Relaxed point defects in Sn4B2O11 (P2)

Each is one defect in a periodic cell, named by the atoms that it adds and removes. Nearby atoms may have rearranged, and its site needn't be the most stable one. Unless it was free, the lattice is the bulk crystal's, which may come from another functional.

B in place of one Sn atom (B25O132Sn47, charge -1), loosely relaxed in r2SCAN:
204
Lattice="6.7198 -6.4299 0.0024 6.7198 6.4299 0.0024 -0.8127 0 27.1319" pbc="T T T"
O 5.041 -3.215 0.373
O 5.035 0.009 0.355
O 11.761 0.014 0.374
O 5.035 3.225 0.356
Sn 5.033 -4.818 1.7
O 7.086 -4.814 1.68
Sn 8.389 -3.203 1.703
O 2.978 -1.6 1.673
Sn 5.032 -1.6 1.667
O 7.085 -1.598 1.658
O 9.697 -1.599 1.676
Sn 1.667 0.004 1.699
Sn 8.39 0.009 1.71
O 2.973 1.615 1.687
Sn 5.032 1.616 1.664
O 7.087 1.616 1.662
O 9.701 1.617 1.682
Sn 8.389 3.223 1.709
Sn 5.032 4.831 1.67
O 7.085 4.828 1.658
O 5.039 -3.195 2.99
O 5.036 0.003 2.953
O 11.759 -0.006 2.996
O 5.035 3.226 2.955
O 8.345 -3.187 3.745
O 1.624 -0.016 3.739
O 8.403 0.004 3.744
O 8.404 3.223 3.745
O 3.688 1.613 4.91
O 6.334 1.614 4.945
O 6.312 -4.818 5.035
O 3.736 -1.571 5.04
O 10.454 -1.635 5.048
Sn 5.023 0.036 5.005
Sn 1.634 1.61 5.035
O 10.458 1.611 5.041
Sn 5.023 3.191 5.008
Sn 5.021 -3.198 5.062
Sn 1.668 -1.61 5.087
O 6.314 -1.561 5.08
Sn 8.387 -1.589 5.093
Sn 11.742 -0.011 5.067
Sn 8.393 1.613 5.094
O 6.316 4.783 5.083
O 8.375 -3.227 6.339
O 1.655 0.019 6.338
O 8.398 0.008 6.343
O 8.408 3.223 6.341
O 5.101 -3.145 7.099
O 11.823 -0.062 7.104
O 4.846 0.353 7.088
O 4.843 2.862 7.092
B 4.308 1.61 7.499
O 3.004 -1.611 8.217
O 9.715 -1.589 8.202
O 3.098 1.605 8.159
Sn 5.093 -4.814 8.339
O 7.074 -1.561 8.325
O 9.825 1.61 8.284
O 7.07 4.785 8.332
O 7.148 -4.815 8.364
Sn 8.431 -3.166 8.426
Sn 5.031 -1.48 8.383
Sn 1.702 -0.036 8.418
O 7.179 1.622 8.382
Sn 5.022 4.711 8.387
Sn 8.409 0.068 8.472
Sn 8.421 3.165 8.475
O 5.039 -3.2 9.701
O 11.745 0.016 9.706
O 4.912 -0.174 9.817
O 4.799 3.407 9.826
O 8.661 -3.378 10.388
O 8.718 -0.184 10.441
O 1.949 -0.073 10.386
O 8.752 3.191 10.453
B 5.438 -3.006 11.02
B 5.397 0.159 11.025
B 12.143 0.193 11.025
B 5.368 3.475 11.044
O 6.619 -5.606 11.242
O 6.647 -2.408 11.245
O 6.638 0.724 11.21
O 6.635 4.002 11.205
B 7.916 -2.966 11.413
B 7.903 0.206 11.423
B 1.18 0.285 11.41
B 7.911 3.495 11.435
O 4.613 -3.32 12.055
O 11.326 -0.142 12.057
O 4.579 -0.002 12.128
O 4.613 3.117 12.13
O 8.36 -3.112 12.725
O 1.617 0.124 12.722
O 8.335 0.096 12.753
O 8.328 3.356 12.764
B 5.07 -3.417 13.347
B 11.784 -0.236 13.349
B 5.046 -0.158 13.386
B 5.079 2.977 13.392
O 6.309 -3.971 13.576
O 6.274 -0.752 13.612
O 6.315 2.409 13.622
O 6.306 5.648 13.575
B 7.575 -3.475 13.761
B 0.846 -0.271 13.757
B 7.543 -0.26 13.782
B 7.566 2.941 13.791
O 4.294 -3.044 14.397
O 11.013 0.158 14.396
O 4.307 3.365 14.446
O 4.277 0.202 14.454
O 8.04 -3.405 15.069
O 1.316 -0.205 15.063
O 8.02 -0.193 15.09
O 8.044 3.01 15.098
B 4.73 -2.936 15.702
B 4.721 0.293 15.746
B 11.454 0.272 15.7
B 4.746 3.488 15.739
O 6.03 -5.66 15.917
O 6.027 -2.449 15.933
O 6.019 0.777 15.982
O 6.04 3.992 15.959
B 7.235 -3.049 16.094
B 0.513 0.158 16.087
B 7.227 0.168 16.118
B 7.243 3.376 16.117
O 3.941 -3.292 16.716
O 10.67 -0.086 16.718
O 3.931 -0.077 16.755
O 3.956 3.131 16.752
O 7.689 -3.2 17.423
O 0.96 0.01 17.419
O 7.696 0.014 17.442
O 7.694 3.225 17.446
O 5.557 -4.805 18.715
Sn 4.212 -3.201 18.684
O 5.558 -1.593 18.73
Sn 4.213 0.013 18.712
Sn 10.933 0.012 18.687
Sn 4.214 3.227 18.713
O 5.557 4.84 18.738
Sn 7.599 -4.815 18.795
Sn 7.6 -1.6 18.805
O 5.558 1.623 18.753
Sn 7.599 1.613 18.815
Sn 7.598 4.831 18.808
O 2.905 -1.6 18.879
O 9.627 -1.597 18.875
O 2.904 1.618 18.884
O 9.629 1.616 18.872
O 7.563 -3.21 20.067
O 0.844 0.011 20.065
O 7.565 0.004 20.076
O 7.565 3.223 20.076
O 4.279 -3.202 20.772
O 4.277 0.014 20.785
O 10.998 0.015 20.774
O 4.276 3.229 20.786
O 6.307 -4.813 22.121
Sn 7.604 -3.206 22.13
O 2.188 -1.598 22.094
Sn 4.248 -1.597 22.071
O 6.306 -1.599 22.123
O 8.908 -1.598 22.097
Sn 10.968 -1.588 22.074
Sn 0.884 0.008 22.128
Sn 7.603 0.008 22.135
O 2.188 1.617 22.096
Sn 4.249 1.622 22.079
O 6.305 1.617 22.125
O 8.907 1.617 22.096
Sn 10.968 1.622 22.067
Sn 7.603 3.225 22.135
O 6.305 4.834 22.122
O 4.237 -3.204 23.387
O 4.239 0.01 23.388
O 10.957 0.016 23.39
O 4.239 3.232 23.388
O 7.609 -3.204 24.173
O 0.89 0.008 24.17
O 7.608 0.009 24.176
O 7.608 3.225 24.176
O 5.548 -4.811 25.444
Sn 4.243 -3.207 25.447
O 2.937 -1.6 25.446
O 5.546 -1.599 25.448
O 9.657 -1.594 25.449
Sn 4.242 0.011 25.441
Sn 10.963 0.014 25.449
O 2.935 1.618 25.443
O 5.548 1.618 25.446
O 9.656 1.618 25.449
Sn 4.242 3.225 25.441
O 5.546 4.836 25.447
Sn 7.602 -4.814 25.477
Sn 7.601 -1.598 25.483
Sn 7.601 1.616 25.485
Sn 7.601 4.832 25.483
O 7.593 -3.209 26.774
O 0.873 0.011 26.772
O 7.596 0.009 26.778
O 7.596 3.224 26.777

Sn in place of one O atom (B24O131Sn49, charge +2), loosely relaxed in r2SCAN:
204
Lattice="6.7198 -6.4299 0.0024 6.7198 6.4299 0.0024 -0.8127 0 27.1319" pbc="T T T"
O 5.047 -3.215 0.316
O 5.109 0.031 0.271
O 5.049 3.276 0.315
O 11.863 0.031 0.372
Sn 5.21 -1.601 1.497
Sn 1.535 0.033 1.524
Sn 5.215 1.664 1.496
O 7.215 -1.605 1.638
O 7.22 1.671 1.638
Sn 5.077 -4.786 1.664
O 7.132 -4.745 1.661
Sn 8.51 -3.207 1.712
Sn 8.475 0.031 1.695
Sn 8.519 3.271 1.713
Sn 5.075 4.845 1.66
O 7.134 4.807 1.66
O 9.772 -1.586 1.784
O 9.774 1.646 1.784
O 3.094 -1.395 1.941
O 3.094 1.458 1.944
O 5.364 0.032 2.842
O 5.068 -3.119 2.951
O 11.835 0.029 2.977
O 5.069 3.182 2.951
Sn 3.627 0.033 3.704
O 8.342 -3.233 3.77
O 1.595 0.034 3.784
O 8.401 0.034 3.766
O 8.343 3.302 3.771
Sn 4.944 -3.118 5.004
Sn 8.369 -1.606 5.002
O 3.587 -1.504 5.035
Sn 11.674 0.036 5.005
O 3.586 1.569 5.034
Sn 8.372 1.675 5.002
Sn 4.937 3.186 5.004
O 6.213 -4.755 5.052
O 10.384 -1.587 5.057
O 6.294 -1.544 5.097
O 6.295 1.614 5.096
O 10.386 1.658 5.057
O 6.21 4.822 5.053
Sn 8.201 -4.726 5.236
Sn 8.198 4.8 5.232
Sn 5.893 0.033 6.316
O 8.292 -3.111 6.432
O 1.501 0.037 6.426
O 8.042 0.036 6.412
O 8.294 3.184 6.429
O 4.977 -3.16 7.096
O 11.724 0.033 7.062
O 4.972 3.222 7.093
Sn 4.973 -4.809 8.324
O 2.931 -1.552 8.263
O 9.654 -1.546 8.277
O 2.931 1.621 8.264
O 9.656 1.625 8.278
Sn 4.97 4.871 8.319
O 7.014 -4.753 8.44
O 7.012 4.849 8.433
Sn 8.358 -3.155 8.499
Sn 4.925 -1.655 8.51
O 6.998 -1.525 8.497
Sn 1.601 0.044 8.519
O 6.999 1.618 8.485
Sn 4.925 1.717 8.508
Sn 8.353 3.245 8.499
Sn 8.413 0.045 8.617
O 11.613 0.032 9.713
O 4.848 -3.251 9.776
O 4.843 0.035 9.762
O 4.871 3.319 9.766
O 8.695 -3.281 10.449
O 1.96 -0.084 10.458
O 8.676 3.129 10.451
O 8.725 -0.085 10.553
B 12.08 0.132 11.045
B 5.357 -3.149 11.098
B 5.36 0.112 11.092
B 5.367 3.403 11.094
O 6.575 -5.704 11.207
O 6.569 -2.548 11.213
O 6.583 0.682 11.217
O 6.592 3.967 11.231
B 7.878 -2.992 11.468
B 1.146 0.244 11.469
B 7.881 0.243 11.534
B 7.882 3.469 11.474
O 4.57 -3.55 12.105
O 4.573 -0.312 12.09
O 11.295 -0.284 12.057
O 4.582 2.958 12.085
O 8.311 -3.111 12.764
O 1.58 0.119 12.764
O 8.292 0.15 12.836
O 8.318 3.331 12.768
B 5.056 -3.565 13.407
B 5.051 -0.346 13.398
B 11.765 -0.317 13.367
B 5.062 2.898 13.391
O 6.314 -4.078 13.592
O 6.3 -0.878 13.588
O 6.311 2.362 13.568
O 6.293 5.58 13.569
B 7.551 -3.526 13.813
B 0.815 -0.311 13.8
B 7.555 2.899 13.806
B 7.53 -0.325 13.852
O 4.295 -3.098 14.41
O 4.293 0.125 14.401
O 11.004 0.137 14.381
O 4.298 3.339 14.403
O 8.026 -3.437 15.096
O 8.002 -0.287 15.137
O 1.293 -0.249 15.085
O 8.026 2.957 15.094
B 4.724 -2.959 15.725
B 4.722 0.26 15.718
B 11.435 0.258 15.701
B 4.733 3.472 15.717
O 6.011 -5.684 15.91
O 6.016 -2.464 15.932
O 6.015 0.756 15.926
O 6.029 3.963 15.916
B 7.226 -3.056 16.123
B 0.494 0.144 16.108
B 7.208 0.138 16.148
B 7.229 3.352 16.118
O 3.917 -3.296 16.719
O 3.92 -0.085 16.712
O 10.637 -0.084 16.702
O 3.931 3.131 16.714
O 7.688 -3.185 17.436
O 0.959 0.021 17.421
O 7.684 3.225 17.433
O 7.665 0.022 17.459
O 5.564 -4.801 18.688
Sn 4.217 -3.2 18.681
O 5.562 -1.586 18.703
Sn 4.217 0.018 18.676
Sn 10.938 0.017 18.671
O 5.562 1.631 18.704
Sn 4.218 3.235 18.678
O 5.564 4.846 18.688
Sn 7.604 -4.804 18.793
Sn 7.603 -1.59 18.823
Sn 7.602 1.623 18.823
Sn 7.604 4.836 18.791
O 2.912 -1.594 18.862
O 9.633 -1.59 18.87
O 2.912 1.623 18.86
O 9.632 1.617 18.872
O 0.86 0.016 20.044
O 7.58 -3.204 20.062
O 7.578 0.017 20.08
O 7.58 3.238 20.061
O 4.319 0.022 20.746
O 4.328 3.246 20.75
O 4.328 -3.202 20.75
O 11.057 0.022 20.753
Sn 4.313 -1.589 22.015
Sn 11.034 -1.577 22.038
Sn 4.313 1.634 22.014
Sn 11.033 1.624 22.038
O 6.373 -4.792 22.134
Sn 7.668 -3.182 22.103
O 2.252 -1.583 22.091
O 6.367 -1.582 22.129
O 8.972 -1.577 22.096
Sn 0.948 0.028 22.079
Sn 7.664 0.027 22.129
O 2.252 1.639 22.092
O 6.368 1.636 22.128
O 8.971 1.631 22.095
Sn 7.668 3.239 22.103
O 6.373 4.847 22.133
O 4.312 -3.189 23.346
O 4.328 0.025 23.334
O 4.315 3.24 23.345
O 11.036 0.026 23.372
O 0.969 0.029 24.129
O 7.684 -3.164 24.163
O 7.664 0.028 24.186
O 7.684 3.221 24.163
Sn 4.334 0.034 25.342
Sn 4.316 -3.193 25.365
Sn 0.977 -1.588 25.391
O 3.028 -1.573 25.418
Sn 11.049 0.032 25.412
Sn 0.976 1.645 25.391
O 3.028 1.638 25.417
Sn 4.318 3.257 25.364
O 5.64 -4.788 25.466
O 5.635 -1.592 25.496
Sn 7.694 -1.582 25.476
O 9.742 -1.568 25.454
Sn 7.695 1.638 25.475
O 9.741 1.63 25.453
O 5.637 1.655 25.496
O 5.641 4.851 25.466
O 0.996 0.03 26.704
O 7.758 -3.232 26.798
O 7.714 0.029 26.793
O 7.762 3.291 26.798

Sn in place of one O atom (B24O131Sn49, charge +4), relaxed in r2SCAN:
204
Lattice="6.7198 -6.4299 0.0024 6.7198 6.4299 0.0024 -0.8127 0 27.1319" pbc="T T T"
O 5.054 -3.228 0.358
O 5.054 -0.013 0.358
O 11.777 -0.012 0.363
O 5.056 3.202 0.358
Sn 5.053 -4.833 1.649
Sn 5.053 -1.619 1.646
Sn 5.052 1.594 1.646
Sn 5.052 4.811 1.646
O 7.108 -4.837 1.726
Sn 8.413 -3.231 1.708
O 2.995 -1.622 1.696
O 7.109 -1.623 1.724
O 9.715 -1.622 1.696
Sn 1.691 -0.014 1.699
Sn 8.412 -0.016 1.705
O 2.996 1.593 1.695
O 7.107 1.59 1.725
O 9.717 1.59 1.7
Sn 8.413 3.195 1.704
O 7.108 4.806 1.724
O 5.051 -3.227 2.966
O 5.051 -0.014 2.963
O 11.772 -0.013 2.966
O 5.051 3.202 2.96
O 8.452 -3.222 3.781
O 1.73 -0.009 3.771
O 8.452 -0.018 3.781
O 8.454 3.199 3.772
Sn 5.091 -3.23 4.983
Sn 1.732 -1.616 5.046
Sn 5.091 -0.013 4.978
Sn 11.813 -0.015 4.98
Sn 5.09 3.198 4.974
O 6.391 -4.833 5.077
O 3.794 -1.623 5.107
O 6.39 -1.622 5.081
Sn 8.452 -1.616 5.076
O 10.515 -1.621 5.112
Sn 1.732 1.597 5.057
O 3.791 1.593 5.101
O 6.393 1.594 5.068
Sn 8.453 1.588 5.061
O 10.515 1.593 5.115
O 6.392 4.806 5.069
O 8.441 -3.228 6.397
O 1.725 -0.01 6.393
O 8.447 -0.011 6.418
O 8.451 3.203 6.373
O 5.16 -3.223 7.105
O 5.155 -0.003 7.073
O 11.888 -0.013 7.077
O 5.143 3.199 7.073
Sn 5.16 -4.839 8.284
Sn 5.148 -1.6 8.286
Sn 5.151 1.6 8.282
Sn 5.149 4.81 8.268
Sn 8.511 -3.222 8.423
O 3.124 -1.624 8.381
O 9.835 -1.625 8.429
Sn 1.806 -0.014 8.427
O 3.112 1.607 8.435
O 9.858 1.589 8.405
Sn 8.54 3.2 8.385
O 7.179 -4.828 8.512
O 7.173 -1.614 8.52
Sn 8.523 -0.009 8.469
O 7.191 1.615 8.492
O 7.187 4.8 8.494
O 5.071 0.011 9.706
O 11.812 -0.013 9.714
O 5.165 3.227 9.715
O 5.155 -3.153 9.801
O 8.837 3.108 10.427
O 8.622 -3.221 10.468
O 1.929 -0.132 10.456
O 8.603 -0.066 10.504
B 12.147 0.139 11.02
B 5.405 0.22 11.015
B 5.551 3.375 11
B 5.324 -3.034 11.118
O 6.55 0.921 11.329
O 6.597 -5.621 11.364
B 8.046 3.477 11.362
O 6.767 3.918 11.379
B 1.181 0.246 11.454
B 7.852 0.396 11.475
B 8.018 -2.922 11.555
O 6.571 -2.764 11.747
O 4.275 -3.298 12.032
O 11.318 -0.253 12.036
O 4.589 -0.206 12.03
O 4.623 3.127 12.006
O 8.684 -2.922 12.833
O 1.623 0.116 12.791
O 8.307 0.369 12.817
O 8.639 3.329 12.842
B 3.429 -3.089 13.084
B 11.769 -0.309 13.331
B 5.069 -0.141 13.325
B 5.031 3.045 13.272
Sn 6.315 -4.095 13.573
O 6.309 -0.676 13.573
O 6.313 2.711 13.572
O 6.304 5.595 13.575
B 0.846 -0.322 13.815
B 7.551 -0.145 13.818
B 7.596 3.042 13.872
B 9.198 -3.089 14.061
O 3.942 -2.916 14.311
O 4.315 0.379 14.325
O 3.987 3.334 14.302
O 10.998 0.146 14.353
O 8.35 -3.299 15.112
O 1.299 -0.266 15.109
O 8.032 -0.21 15.113
O 8.004 3.124 15.139
O 6.055 -2.763 15.395
B 4.607 -2.918 15.588
B 11.444 0.261 15.692
B 4.772 0.402 15.667
O 6.031 -5.611 15.781
O 6.075 0.924 15.814
B 4.58 3.48 15.782
O 5.86 3.918 15.766
B 7.302 -3.032 16.026
B 0.476 0.14 16.125
B 7.218 0.22 16.128
B 7.076 3.376 16.145
O 4.02 -0.061 16.638
O 4.006 -3.218 16.676
O 10.7 -0.126 16.689
O 3.787 3.115 16.716
O 7.471 -3.148 17.342
O 0.812 -0.01 17.431
O 7.555 0.015 17.437
O 7.463 3.23 17.429
O 5.447 -4.822 18.633
O 5.453 -1.609 18.623
O 5.432 1.62 18.649
Sn 4.114 -3.217 18.721
O 2.79 -1.622 18.716
Sn 4.102 -0.006 18.674
Sn 10.819 -0.007 18.718
O 2.768 1.595 18.737
O 9.512 1.613 18.71
O 5.439 4.807 18.65
O 9.502 -1.617 18.763
Sn 4.086 3.207 18.759
Sn 7.466 -4.834 18.858
Sn 7.478 -1.595 18.858
Sn 7.472 1.602 18.861
Sn 7.477 4.815 18.877
O 7.466 -3.219 20.038
O 0.738 -0.008 20.066
O 7.471 0.001 20.07
O 7.483 3.202 20.069
O 4.183 -3.225 20.747
O 4.178 -0.009 20.725
O 10.899 -0.005 20.752
O 4.174 3.207 20.77
O 2.111 -1.617 22.03
O 8.831 -1.618 22.035
O 2.11 1.597 22.028
O 8.833 1.597 22.043
O 6.234 -4.829 22.066
Sn 4.173 -1.613 22.068
O 6.235 -1.62 22.061
Sn 10.892 -1.613 22.097
Sn 4.173 1.592 22.08
O 6.233 1.597 22.074
Sn 10.894 1.601 22.088
O 6.232 4.81 22.073
Sn 7.534 -3.225 22.16
Sn 0.812 -0.011 22.162
Sn 7.532 -0.01 22.164
Sn 7.534 3.203 22.168
O 4.172 -3.219 23.362
O 4.172 -0.014 23.361
O 10.895 -0.006 23.373
O 4.172 3.201 23.37
O 7.574 -3.225 24.177
O 0.853 -0.012 24.177
O 7.573 -0.012 24.18
O 7.574 3.203 24.182
O 5.516 -4.836 25.417
Sn 4.212 -3.23 25.434
O 2.908 -1.621 25.446
O 5.516 -1.622 25.418
O 9.63 -1.621 25.447
Sn 4.212 -0.017 25.436
Sn 10.933 -0.014 25.444
O 2.909 1.591 25.443
O 5.517 1.591 25.417
O 9.628 1.594 25.447
Sn 4.212 3.198 25.438
O 5.516 4.808 25.418
Sn 7.572 -4.832 25.492
Sn 7.572 -1.618 25.494
Sn 7.572 1.596 25.497
Sn 7.572 4.811 25.496
O 7.571 -3.227 26.783
O 0.848 -0.012 26.779
O 7.57 -0.013 26.783
O 7.569 3.202 26.784

Sn in place of one O atom (B24O131Sn49, charge +3, atomic moments summing to 0.9 μB), loosely relaxed in r2SCAN:
204
Lattice="6.7198 -6.4299 0.0024 6.7198 6.4299 0.0024 -0.8127 0 27.1319" pbc="T T T"
O 5.043 -3.216 0.336
O 5.105 0.031 0.287
O 5.045 3.275 0.335
O 11.866 0.029 0.391
Sn 5.209 -1.601 1.501
Sn 1.529 0.031 1.519
Sn 5.214 1.661 1.501
Sn 5.074 -4.787 1.666
O 7.132 -4.748 1.69
Sn 8.506 -3.206 1.712
O 7.212 -1.605 1.664
Sn 8.476 0.03 1.693
O 7.217 1.668 1.664
Sn 8.515 3.269 1.712
Sn 5.073 4.843 1.664
O 7.134 4.807 1.687
O 9.77 -1.589 1.807
O 9.772 1.647 1.807
O 3.087 -1.39 1.959
O 3.086 1.451 1.96
O 5.361 0.031 2.856
O 5.062 -3.119 2.96
O 11.831 0.029 2.986
O 5.062 3.18 2.96
Sn 3.616 0.033 3.691
O 8.344 -3.235 3.774
O 1.589 0.032 3.793
O 8.405 0.034 3.767
O 8.345 3.302 3.773
Sn 4.94 -3.115 5.006
Sn 8.371 -1.603 5.001
O 3.588 -1.497 5.03
Sn 11.672 0.035 5.005
O 3.588 1.561 5.031
Sn 8.373 1.673 5.001
Sn 4.936 3.182 5.005
O 6.21 -4.752 5.058
O 6.296 -1.552 5.093
O 10.387 -1.592 5.061
O 6.296 1.621 5.093
O 10.388 1.661 5.061
O 6.207 4.819 5.059
Sn 8.2 -4.729 5.232
Sn 8.197 4.8 5.227
Sn 5.902 0.033 6.304
O 8.294 -3.112 6.422
O 1.498 0.036 6.417
O 8.047 0.037 6.398
O 8.295 3.186 6.419
O 4.965 -3.144 7.095
O 11.713 0.034 7.055
O 4.959 3.21 7.093
O 2.929 -1.548 8.241
O 2.928 1.618 8.242
Sn 4.962 -4.804 8.319
O 9.64 -1.546 8.255
O 9.642 1.623 8.254
Sn 4.959 4.871 8.316
O 7.006 -4.753 8.408
O 6.972 1.611 8.443
O 7.004 4.848 8.405
Sn 8.345 -3.155 8.491
Sn 4.909 -1.663 8.539
O 6.972 -1.516 8.455
Sn 1.591 0.044 8.514
Sn 4.906 1.728 8.535
Sn 8.341 3.246 8.489
Sn 8.399 0.046 8.612
O 11.605 0.034 9.694
O 4.837 -3.266 9.77
O 4.839 0.036 9.752
O 4.857 3.335 9.762
O 8.694 -3.285 10.429
O 1.965 -0.09 10.441
O 8.673 3.114 10.43
O 8.724 -0.094 10.536
B 12.08 0.131 11.034
B 5.356 -3.162 11.098
B 5.364 0.112 11.094
B 5.368 3.415 11.095
O 6.58 -5.711 11.175
O 6.568 -2.556 11.185
O 6.588 0.68 11.193
O 6.599 3.966 11.204
B 7.877 -2.997 11.455
B 1.149 0.238 11.456
B 7.884 0.239 11.525
B 7.884 3.461 11.461
O 11.298 -0.285 12.042
O 4.571 -3.559 12.101
O 4.578 -0.315 12.083
O 4.586 2.966 12.081
O 8.311 -3.118 12.745
O 1.581 0.114 12.747
O 8.321 3.321 12.749
O 8.295 0.145 12.821
B 5.059 -3.57 13.408
B 5.055 -0.348 13.399
B 11.768 -0.319 13.359
B 5.066 2.901 13.391
O 6.298 5.578 13.549
O 6.319 -4.081 13.577
O 6.307 -0.878 13.574
O 6.316 2.363 13.554
B 7.554 -3.525 13.805
B 0.817 -0.31 13.79
B 7.535 -0.322 13.847
B 7.559 2.901 13.798
O 4.301 -3.097 14.406
O 4.298 0.126 14.397
O 11.01 0.138 14.37
O 4.303 3.343 14.4
O 8.029 -3.427 15.084
O 8.006 -0.275 15.128
O 1.294 -0.242 15.073
O 8.029 2.971 15.082
B 4.729 -2.956 15.724
B 4.725 0.264 15.717
B 11.439 0.26 15.694
B 4.737 3.476 15.717
O 6.015 -5.679 15.901
O 6.021 -2.459 15.926
O 6.018 0.761 15.921
O 6.033 3.968 15.911
B 7.231 -3.051 16.117
B 0.497 0.147 16.1
B 7.212 0.144 16.144
B 7.233 3.358 16.112
O 3.923 -3.294 16.717
O 3.924 -0.084 16.71
O 10.641 -0.083 16.695
O 3.936 3.132 16.712
O 7.694 -3.183 17.43
O 0.962 0.023 17.413
O 7.689 3.227 17.427
O 7.669 0.024 17.455
O 5.568 -4.799 18.694
Sn 4.221 -3.197 18.677
O 5.565 -1.584 18.712
Sn 4.222 0.02 18.671
Sn 10.942 0.02 18.663
O 5.565 1.633 18.713
Sn 4.222 3.238 18.675
O 5.568 4.848 18.695
Sn 7.608 -4.803 18.782
Sn 7.607 -1.588 18.816
Sn 7.606 1.624 18.816
Sn 7.608 4.839 18.781
O 2.916 -1.591 18.871
O 9.637 -1.588 18.875
O 2.917 1.625 18.869
O 9.637 1.619 18.878
O 0.864 0.018 20.045
O 7.584 -3.204 20.063
O 7.583 0.018 20.083
O 7.584 3.241 20.063
O 4.328 -3.2 20.757
O 4.32 0.023 20.753
O 11.058 0.024 20.76
O 4.328 3.247 20.756
Sn 4.314 -1.589 22.017
Sn 11.035 -1.577 22.038
Sn 4.314 1.636 22.016
Sn 11.034 1.624 22.038
Sn 7.67 -3.182 22.103
O 2.253 -1.584 22.112
O 6.369 -1.583 22.146
O 8.973 -1.577 22.115
Sn 0.949 0.028 22.078
Sn 7.665 0.027 22.129
O 2.253 1.638 22.112
O 6.369 1.636 22.145
O 8.972 1.631 22.115
Sn 7.67 3.237 22.103
O 6.375 -4.792 22.152
O 6.376 4.846 22.151
O 4.331 0.026 23.344
O 4.314 -3.19 23.359
O 11.036 0.026 23.383
O 4.316 3.241 23.358
O 0.97 0.028 24.14
O 7.685 -3.162 24.176
O 7.662 0.027 24.198
O 7.684 3.217 24.176
Sn 4.337 0.032 25.345
Sn 4.317 -3.195 25.371
Sn 0.979 -1.59 25.389
O 3.031 -1.575 25.446
Sn 11.052 0.03 25.415
Sn 0.977 1.645 25.389
O 3.03 1.637 25.446
Sn 4.319 3.257 25.37
O 5.641 -4.789 25.496
O 5.635 -1.594 25.532
Sn 7.695 -1.582 25.478
O 9.743 -1.569 25.483
Sn 7.695 1.635 25.477
O 9.743 1.628 25.483
O 5.636 1.655 25.533
O 5.642 4.85 25.495
O 0.998 0.029 26.71
O 7.759 -3.237 26.813
O 7.715 0.028 26.805
O 7.762 3.293 26.812
